Relaxed structures: Fm-3m MgSe(100) on P63/m Si3N4(10-10)

6 cells of MgSe(100) on 4 of Si3N4(10-10), with [011] along [1-210]; the film is strained by +0.4% and −1.5% in the plane and +0.5% along its normal. The learned potential PET-MAD placed the film on the substrate, for up to three pairs of terminations. DFT then relaxed up to 6 Å on each side of the interface, with the rest of the substrate held and the rest of the film rigid, and the same atoms of each slab alone.

The interface (42 Mg, 96 N, 42 Se and 72 Si atoms), relaxed in r2SCAN+rVV10:
252
Lattice="0 7.5971 0 -11.6109 0 0 0 0 50.4" pbc="T T F"
N -9.431 3.792 6.569
N -6.529 3.792 6.569
N -3.626 3.792 6.569
N -0.723 3.792 6.569
N -9.435 6.566 6.687
N -6.533 6.566 6.687
N -3.63 6.566 6.687
N -0.727 6.566 6.687
Si -10.887 7.366 6.748
Si -7.984 7.366 6.748
Si -5.082 7.366 6.748
Si -2.179 7.366 6.748
N -10.886 1.39 6.87
N -7.983 1.39 6.87
N -5.08 1.39 6.87
N -2.178 1.39 6.87
Si -9.434 2.332 7.275
Si -6.531 2.332 7.275
Si -3.629 2.332 7.275
Si -0.726 2.332 7.275
Si -9.433 5.009 7.642
Si -6.53 5.009 7.642
Si -3.628 5.009 7.642
Si -0.725 5.009 7.642
N -10.885 5.274 8.598
N -7.982 5.274 8.598
N -5.079 5.274 8.598
N -2.177 5.274 8.598
N -9.434 2.349 9.031
N -6.531 2.349 9.031
N -3.628 2.349 9.031
N -0.725 2.349 9.031
Si -10.885 2.409 9.974
Si -7.982 2.409 9.974
Si -5.079 2.409 9.974
Si -2.177 2.409 9.974
Si -10.887 5.399 10.334
Si -7.984 5.399 10.334
Si -5.081 5.399 10.334
Si -2.179 5.399 10.334
N -9.436 6.233 10.777
N -6.533 6.233 10.777
N -3.63 6.233 10.777
N -0.728 6.233 10.777
N -10.886 1.015 10.993
N -7.983 1.015 10.993
N -5.08 1.015 10.993
N -2.177 1.015 10.993
N -10.886 3.803 10.998
N -7.983 3.803 10.998
N -5.08 3.803 10.998
N -2.177 3.803 10.998
Si -9.434 0.215 11.485
Si -6.531 0.215 11.485
Si -3.628 0.215 11.485
Si -0.726 0.215 11.485
Si -10.885 3.583 12.721
Si -7.982 3.583 12.721
Si -5.08 3.583 12.721
Si -2.177 3.583 12.721
N -9.434 0 13.2
N -6.531 0 13.2
N -3.628 0 13.2
N -0.726 0 13.2
N -9.434 2.776 13.22
N -6.531 2.776 13.22
N -3.628 2.776 13.22
N -0.726 2.776 13.22
N -10.885 5.169 13.421
N -7.982 5.169 13.421
N -5.08 5.169 13.421
N -2.177 5.169 13.421
Si -9.434 6.005 13.87
Si -6.531 6.005 13.87
Si -3.628 6.005 13.87
Si -0.726 6.005 13.87
Si -9.434 1.377 14.243
Si -6.531 1.377 14.243
Si -3.628 1.377 14.243
Si -0.726 1.377 14.243
N -10.885 1.406 15.192
N -7.982 1.406 15.192
N -5.08 1.406 15.192
N -2.177 1.406 15.192
N -9.434 6.191 15.594
N -6.531 6.191 15.594
N -3.628 6.191 15.594
N -0.726 6.191 15.594
Si -10.885 6.22 16.542
Si -7.982 6.22 16.542
Si -5.08 6.22 16.542
Si -2.177 6.22 16.542
Si -10.885 1.592 16.915
Si -7.982 1.592 16.915
Si -5.08 1.592 16.915
Si -2.177 1.592 16.915
N -9.434 2.428 17.364
N -6.531 2.428 17.364
N -3.628 2.428 17.364
N -0.726 2.428 17.364
N -10.885 0 17.586
N -7.982 0 17.586
N -5.08 0 17.586
N -2.177 0 17.586
N -10.885 4.821 17.565
N -7.982 4.821 17.565
N -5.08 4.821 17.565
N -2.177 4.821 17.565
Si -9.434 4.014 18.064
Si -6.531 4.014 18.064
Si -3.628 4.014 18.064
Si -0.726 4.014 18.064
Si -10.885 7.382 19.3
Si -7.982 7.382 19.3
Si -5.08 7.382 19.3
Si -2.177 7.382 19.3
N -9.437 3.813 19.79
N -6.529 3.819 19.778
N -3.624 3.825 19.774
N -0.728 3.824 19.778
N -9.433 6.581 19.818
N -6.53 6.584 19.823
N -3.626 6.587 19.848
N -0.73 6.583 19.832
N -10.881 1.386 19.946
N -7.984 1.386 19.941
N -5.082 1.388 19.945
N -2.172 1.39 19.941
Si -9.431 2.204 20.425
Si -6.541 2.212 20.399
Si -3.627 2.215 20.374
Si -0.715 2.216 20.395
Si -9.434 5.185 20.858
Si -6.544 5.183 20.852
Si -3.627 5.17 20.864
Si -0.714 5.179 20.863
N -10.881 5.227 21.825
N -7.985 5.208 21.82
N -5.087 5.208 21.817
N -2.17 5.18 21.85
N -9.422 2.299 22.143
N -6.552 2.362 22.108
N -3.629 2.395 22.08
N -0.703 2.393 22.1
Si -5.092 2.393 23.008
Si -2.166 2.385 22.996
Si -10.876 2.362 23.083
Si -7.976 2.366 23.103
N -2.171 0.738 23.618
Si -5.139 5.121 23.567
Si -2.137 5.105 23.608
Si -10.859 5.189 23.588
Si -7.997 5.189 23.587
N -5.068 0.785 23.746
Si -3.625 7.592 23.833
N -10.917 0.823 23.96
N -7.941 0.865 24.06
N -6.535 6.027 24.083
N -3.636 5.95 24.09
N -9.427 6.066 24.083
N -10.915 3.624 24.174
N -7.991 3.629 24.195
N -5.054 3.574 24.174
N -0.726 5.998 24.161
N -2.178 3.525 24.266
Si -9.441 0.114 24.543
Si -6.468 0.078 24.513
Si -0.787 0.098 24.456
Mg -3.792 3.462 25.72
Mg -0.526 3.379 25.755
Mg -8.12 3.07 26.119
Se -1.426 0.809 26.56
Se -5.867 0.457 26.718
Se -9.437 0.528 26.818
Se -6.011 4.252 27.327
Se -9.94 4.449 27.349
Se -2.146 4.695 27.361
Mg -7.823 6.156 27.482
Mg -4.264 6.163 27.475
Mg -11.609 6.416 27.494
Mg -9.87 4.339 29.997
Mg -5.998 4.312 30.009
Mg -2.124 4.352 30.023
Se -4.069 6.414 30.036
Se -7.938 2.485 30.11
Se -4.044 2.493 30.099
Se -0.196 2.506 30.113
Se -7.912 6.365 30.074
Se -0.181 6.409 30.073
Mg -9.856 0.703 30.233
Mg -6.006 0.706 30.229
Mg -2.111 0.712 30.247
Se -9.861 0.629 32.846
Se -5.991 0.629 32.846
Se -2.12 0.629 32.846
Mg -7.926 2.529 32.846
Mg -4.055 2.529 32.846
Mg -0.185 2.529 32.846
Se -9.861 4.428 32.846
Se -5.991 4.428 32.846
Se -2.12 4.428 32.846
Mg -7.926 6.327 32.846
Mg -4.055 6.327 32.846
Mg -0.185 6.327 32.846
Mg -9.861 0.629 35.585
Mg -5.991 0.629 35.585
Mg -2.12 0.629 35.585
Se -7.926 2.529 35.585
Se -4.055 2.529 35.585
Se -0.185 2.529 35.585
Mg -9.861 4.428 35.585
Mg -5.991 4.428 35.585
Mg -2.12 4.428 35.585
Se -7.926 6.327 35.585
Se -4.055 6.327 35.585
Se -0.185 6.327 35.585
Se -9.861 0.629 38.324
Se -5.991 0.629 38.324
Se -2.12 0.629 38.324
Mg -7.926 2.529 38.324
Mg -4.055 2.529 38.324
Mg -0.185 2.529 38.324
Se -9.861 4.428 38.324
Se -5.991 4.428 38.324
Se -2.12 4.428 38.324
Mg -7.926 6.327 38.324
Mg -4.055 6.327 38.324
Mg -0.185 6.327 38.324
Se -7.928 2.526 41.018
Se -4.058 2.526 41.018
Se -0.188 2.526 41.018
Se -7.928 6.324 41.018
Se -4.058 6.324 41.018
Se -0.188 6.324 41.018
Mg -9.861 0.63 41.129
Mg -5.991 0.63 41.129
Mg -2.121 0.63 41.129
Mg -9.861 4.428 41.129
Mg -5.991 4.428 41.129
Mg -2.121 4.428 41.129
Mg -7.92 2.525 43.655
Mg -4.05 2.525 43.655
Mg -0.179 2.525 43.655
Mg -7.92 6.323 43.655
Mg -4.05 6.323 43.655
Mg -0.179 6.323 43.655
Se -9.854 0.622 43.872
Se -5.984 0.622 43.872
Se -2.114 0.622 43.872
Se -9.854 4.421 43.872
Se -5.984 4.421 43.872
Se -2.114 4.421 43.872

The strained slab of Fm-3m MgSe(100) alone (42 Mg and 42 Se atoms), relaxed in r2SCAN+rVV10:
84
Lattice="0 7.5971 0 -11.6109 0 0 0 0 30.24" pbc="T T F"
Se -9.863 0.622 6.809
Se -5.993 0.622 6.809
Se -2.122 0.622 6.809
Se -9.863 4.42 6.809
Se -5.993 4.42 6.809
Se -2.122 4.42 6.809
Mg -7.928 2.521 7.049
Mg -4.058 2.521 7.049
Mg -0.188 2.521 7.049
Mg -7.928 6.32 7.049
Mg -4.058 6.32 7.049
Mg -0.188 6.32 7.049
Mg -9.863 0.622 9.576
Mg -5.993 0.622 9.576
Mg -2.122 0.622 9.576
Mg -9.863 4.421 9.576
Mg -5.993 4.421 9.576
Mg -2.122 4.421 9.576
Se -7.928 2.522 9.671
Se -4.058 2.522 9.671
Se -0.187 2.522 9.671
Se -7.928 6.32 9.671
Se -4.058 6.32 9.671
Se -0.187 6.32 9.671
Se -9.862 0.624 12.381
Se -5.992 0.624 12.381
Se -2.122 0.624 12.381
Mg -7.927 2.523 12.381
Mg -4.057 2.523 12.381
Mg -0.186 2.523 12.381
Se -9.862 4.422 12.381
Se -5.992 4.422 12.381
Se -2.122 4.422 12.381
Mg -7.927 6.321 12.381
Mg -4.057 6.321 12.381
Mg -0.186 6.321 12.381
Mg -9.862 0.624 15.12
Mg -5.992 0.624 15.12
Mg -2.122 0.624 15.12
Se -7.927 2.523 15.12
Se -4.057 2.523 15.12
Se -0.186 2.523 15.12
Mg -9.862 4.422 15.12
Mg -5.992 4.422 15.12
Mg -2.122 4.422 15.12
Se -7.927 6.321 15.12
Se -4.057 6.321 15.12
Se -0.186 6.321 15.12
Se -9.862 0.624 17.86
Se -5.992 0.624 17.86
Se -2.122 0.624 17.86
Mg -7.927 2.523 17.86
Mg -4.057 2.523 17.86
Mg -0.186 2.523 17.86
Se -9.862 4.422 17.86
Se -5.992 4.422 17.86
Se -2.122 4.422 17.86
Mg -7.927 6.321 17.86
Mg -4.057 6.321 17.86
Mg -0.186 6.321 17.86
Se -7.929 2.52 20.553
Se -4.059 2.52 20.553
Se -0.189 2.52 20.553
Se -7.929 6.319 20.553
Se -4.059 6.319 20.553
Se -0.189 6.319 20.553
Mg -9.863 0.624 20.664
Mg -5.992 0.624 20.664
Mg -2.122 0.624 20.664
Mg -9.863 4.423 20.664
Mg -5.992 4.423 20.664
Mg -2.122 4.423 20.664
Mg -7.921 2.519 23.191
Mg -4.051 2.519 23.191
Mg -0.18 2.519 23.191
Mg -7.921 6.317 23.191
Mg -4.051 6.317 23.191
Mg -0.18 6.317 23.191
Se -9.855 0.617 23.407
Se -5.985 0.617 23.407
Se -2.115 0.617 23.407
Se -9.855 4.415 23.407
Se -5.985 4.415 23.407
Se -2.115 4.415 23.407
